Relaxed structures: P2/c YTaO4(001) on Pnma NaMgF3(010)

1 cell of YTaO4(001) on 1 of NaMgF3(010), with [100] along [001]; the film is strained by +3.1% and +0.2% in the plane and −1.1% along its normal. The learned potential PET-MAD placed the film on the substrate, for up to three pairs of terminations. DFT then relaxed up to 6 Å on each side of the interface, with the rest of the substrate held and the rest of the film rigid, and the same atoms of each slab alone.

The interface (30 F, 10 Mg, 10 Na, 28 O, 7 Ta and 7 Y atoms), relaxed in r2SCAN+rVV10:
92
Lattice="5.2688 0 0 0 5.4421 0 0 0 50.4" pbc="T T F"
F 3.044 2.548 6.852
F 4.857 5.267 6.854
Na 2.703 0.33 7.028
Na 5.2 3.05 7.025
F 1.023 1.641 8.397
F 1.608 4.364 8.398
Mg 0.01 0.006 8.752
Mg 2.622 2.728 8.751
F 3.666 1.087 9.13
F 4.236 3.808 9.133
F 0.498 0.169 10.662
Na 5.188 2.422 10.68
F 2.134 2.887 10.662
Na 2.712 5.144 10.678
F 3.683 1.101 12.185
F 4.22 3.822 12.185
Mg 0 0 12.566
Mg 2.634 2.721 12.566
F 1.048 1.62 12.947
F 1.586 4.341 12.947
Na 2.56 0.296 14.454
F 3.143 2.548 14.454
Na 0.074 3.017 14.454
F 4.76 5.269 14.454
F 1.048 1.62 15.961
F 1.586 4.341 15.961
Mg 0 0 16.342
Mg 2.634 2.721 16.342
F 3.683 1.101 16.723
F 4.22 3.822 16.723
F 0.509 0.173 18.23
Na 5.195 2.425 18.23
F 2.125 2.894 18.23
Na 2.708 5.146 18.23
F 3.68 1.101 19.727
F 4.214 3.829 19.758
Mg 5.263 0.005 20.13
Mg 2.642 2.719 20.136
F 1.056 1.618 20.516
F 1.572 4.329 20.507
Na 2.535 0.303 21.958
F 3.196 2.487 22.038
F 4.737 5.347 22.037
Na 0.111 3.007 22.081
F 1.617 4.311 23.405
F 1.167 1.568 23.538
Mg 2.682 2.787 23.928
Mg 0.073 5.418 23.897
F 4.347 3.753 24.195
F 3.742 1.106 24.647
O 0.569 5.438 25.855
O 2.329 3.012 25.966
Y 3.935 1.39 26.825
Ta 1.296 4.178 26.946
O 5.131 3.085 27.571
O 2.649 5.157 27.989
O 0.131 0.227 28.371
O 2.605 2.329 28.602
Ta 1.476 1.073 29.466
Y 4.132 4 29.458
O 0.292 2.284 30.256
O 2.848 0.332 30.693
O 0.452 5.1 30.85
O 3.032 3.176 31.286
Y 4.436 1.42 32.069
Ta 1.803 4.349 32.071
O 0.572 3.176 32.854
O 0.768 0.344 33.385
O 3.146 5.061 33.356
O 3.344 2.228 33.887
Ta 2.11 1.058 34.67
Y 4.746 3.986 34.67
O 0.882 2.232 35.454
O 3.454 0.345 35.957
O 1.078 5.063 35.984
O 3.652 3.176 36.486
Y 5.056 1.42 37.27
Ta 2.424 4.349 37.271
O 1.192 3.176 38.054
O 3.774 5.107 38.488
O 1.381 0.314 38.652
O 3.921 2.298 39.081
Ta 2.752 1.075 39.875
Y 0.096 4.002 39.89
O 1.539 2.295 40.673
O 4.13 0.26 40.965
O 1.636 5.195 41.408
O 4.332 3.082 41.765
Y 0.312 1.42 42.432
Ta 2.98 4.218 42.491
O 1.848 3.029 43.335
O 3.888 5.399 43.555

The strained slab of P2/c YTaO4(001) alone (28 O, 7 Ta and 7 Y atoms), relaxed in r2SCAN+rVV10:
42
Lattice="5.2688 0 0 0 5.4421 0 0 0 32" pbc="T T F"
O 0.337 5.399 7.115
O 2.365 3.046 7.36
Y 3.888 1.425 8.232
Ta 1.218 4.227 8.198
O 5.137 3.073 8.905
O 2.579 5.193 9.284
O 0.086 0.242 9.695
O 2.667 2.292 10.001
Ta 1.462 1.056 10.798
Y 4.115 4 10.783
O 0.292 2.286 11.583
O 2.838 0.312 12.024
O 0.445 5.101 12.173
O 3.025 3.173 12.617
Y 4.43 1.417 13.4
Ta 1.797 4.345 13.401
O 0.566 3.173 14.184
O 0.762 0.341 14.716
O 3.14 5.058 14.687
O 3.338 2.224 15.217
Ta 2.103 1.055 16
Y 4.74 3.983 16.001
O 0.876 2.228 16.785
O 3.447 0.342 17.287
O 1.072 5.059 17.315
O 3.646 3.173 17.817
Y 5.05 1.417 18.6
Ta 2.417 4.345 18.602
O 1.186 3.173 19.385
O 3.768 5.104 19.819
O 1.375 0.311 19.983
O 3.915 2.295 20.412
Ta 2.746 1.072 21.206
Y 0.09 3.999 21.221
O 1.533 2.292 22.003
O 4.124 0.257 22.296
O 1.63 5.192 22.739
O 4.326 3.078 23.096
Y 0.305 1.417 23.763
Ta 2.974 4.215 23.822
O 1.841 3.026 24.666
O 3.882 5.396 24.886

The interface (30 F, 10 Mg, 10 Na, 28 O, 7 Ta and 7 Y atoms), relaxed in r2SCAN+rVV10:
92
Lattice="5.2688 0 0 0 5.4421 0 0 0 50.4" pbc="T T F"
F 3.749 1.197 6.903
F 4.151 3.922 6.892
Mg 5.191 0.027 7.36
Mg 2.713 2.751 7.36
F 1.153 1.542 7.593
F 1.48 4.262 7.591
Na 2.526 0.273 9.153
F 3.151 2.574 9.236
Na 0.113 2.989 9.152
F 4.751 5.287 9.236
F 1.056 1.612 10.718
F 1.578 4.332 10.717
Mg 2.636 2.719 11.132
Mg 5.268 5.439 11.132
F 3.689 1.108 11.518
F 4.214 3.83 11.524
F 0.509 0.173 13.027
Na 5.195 2.425 13.027
F 2.125 2.894 13.027
Na 2.708 5.146 13.027
F 3.683 1.101 14.535
F 4.22 3.822 14.535
Mg 0 0 14.916
Mg 2.634 2.721 14.916
F 1.048 1.62 15.296
F 1.586 4.341 15.296
Na 2.56 0.296 16.804
F 3.143 2.548 16.804
Na 0.074 3.017 16.804
F 4.76 5.269 16.804
F 1.048 1.62 18.311
F 1.586 4.341 18.311
Mg 0 0 18.692
Mg 2.634 2.721 18.692
F 3.683 1.101 19.073
F 4.22 3.822 19.073
F 0.475 0.178 20.6
Na 5.215 2.431 20.577
F 2.152 2.876 20.593
Na 2.701 5.165 20.601
F 4.245 3.805 22.086
F 3.679 1.114 22.198
Mg 5.265 0.004 22.526
Mg 2.664 2.748 22.497
F 1.065 1.63 22.836
F 1.646 4.394 22.779
Na 2.683 0.357 24.191
Na 0.506 3.218 24.334
F 4.692 5.065 24.377
F 2.768 2.613 24.598
O 5.087 1.866 25.842
O 1.702 4.845 25.966
Ta 0.49 0.501 26.846
Y 3.153 3.115 26.791
O 4.378 4.799 27.484
O 1.833 1.402 27.964
O 4.599 1.916 28.333
O 1.879 3.975 28.581
Y 3.364 0.236 29.407
Ta 0.713 2.738 29.422
O 4.801 3.969 30.196
O 2.087 2.006 30.658
O 4.962 1.339 30.803
O 2.276 4.856 31.24
Ta 1.048 0.586 32.024
Y 3.681 3.1 32.023
O 5.085 4.856 32.807
O 2.391 1.299 33.31
O 0.013 2.024 33.339
O 2.589 3.908 33.84
Y 3.991 0.224 34.624
Ta 1.354 2.738 34.623
O 0.127 3.912 35.408
O 0.323 1.3 35.938
O 2.698 2.025 35.91
O 2.897 4.856 36.44
Ta 1.668 0.586 37.224
Y 4.301 3.1 37.223
O 0.437 4.856 38.008
O 3.018 1.345 38.442
O 0.626 1.994 38.605
O 3.166 3.978 39.035
Y 4.609 0.24 39.844
Ta 1.996 2.755 39.829
O 0.784 3.975 40.626
O 3.375 1.94 40.919
O 0.88 1.433 41.362
O 3.576 4.762 41.719
Ta 2.225 0.457 42.444
Y 4.825 3.1 42.386
O 1.092 4.709 43.288
O 3.133 1.637 43.509
